Relaxed crystal structures

GaVO4 (C2221), relaxed in r2SCAN:
{"group": "C222_1", "cell": {"a": 7.647, "b": 7.664, "c": 7.465}, "sites": [["Ga", "4b", 0, 0.1933, 0.25], ["V", "4a", 0.3081, 0, 0], ["O", "8c", 0.1811, 0.0552, 0.1782], ["O", "8c", 0.4365, 0.1726, 0.9405]]}

CoGa5O9 (C2/m), relaxed in r2SCAN:
{"group": "C2/m", "cell": {"a": 12.126, "b": 9.038, "c": 5.776, "beta": 103.79}, "sites": [["Ga", "4i", 0.0946, 0, 0.7986], ["Ga", "8j", 0.0901, 0.337, 0.7997], ["Co", "4i", 0.3378, 0, 0.6692], ["Ga", "8j", 0.3418, 0.3314, 0.685], ["O", "4i", 0.1662, 0, 0.1131], ["O", "8j", 0.1676, 0.3386, 0.1158], ["O", "4i", 0.5009, 0, 0.2549], ["O", "8j", 0.4944, 0.3333, 0.254], ["O", "4i", 0.8239, 0, 0.4356], ["O", "8j", 0.8281, 0.3375, 0.44]]}

CoGa5O9 (P-1), relaxed in r2SCAN:
{"group": "P-1", "cell": {"a": 7.558, "b": 7.558, "c": 5.777, "alpha": 100.99, "beta": 101.09, "gamma": 73.51}, "sites": [["Ga", "2i", 0.9255, 0.765, 0.3037], ["Ga", "2i", 0.5916, 0.088, 0.2992], ["Ga", "2i", 0.2566, 0.4216, 0.2945], ["Co", "2i", 0.1714, 0.0051, 0.1678], ["Ga", "2i", 0.8415, 0.3418, 0.1854], ["Ga", "2i", 0.5052, 0.6756, 0.1868], ["O", "2i", -0.0057, 0.8383, 0.6203], ["O", "2i", 0.6742, 0.1608, 0.6155], ["O", "2i", 0.3342, 0.5014, 0.6081], ["O", "2i", 0.3291, 0.1654, 0.7578], ["O", "2i", 0.9975, 0.4913, 0.7538], ["O", "2i", 0.6641, 0.8333, 0.7518], ["O", "2i", 0.6611, 0.4942, 0.9382], ["O", "2i", 0.3242, 0.8317, 0.9396], ["O", "2i", 0.9949, 0.1538, 0.9369]]}

CoGa5O9 (P-3), relaxed in r2SCAN:
{"group": "P-3", "cell": {"a": 4.951, "c": 13.368}, "sites": [["Co", "2c", 0, 0, 0.3463], ["Ga", "2c", 0, 0, 0.1452], ["Ga", "2d", "1/3", "2/3", 0.0213], ["Ga", "2d", "1/3", "2/3", 0.8083], ["Ga", "2d", "1/3", "2/3", 0.3186], ["Ga", "2d", "1/3", "2/3", 0.5261], ["O", "6g", 0.2995, -0.0009, 0.2523], ["O", "6g", 0.9697, 0.3238, 0.584], ["O", "6g", 0.6358, 0.6651, 0.9156]]}
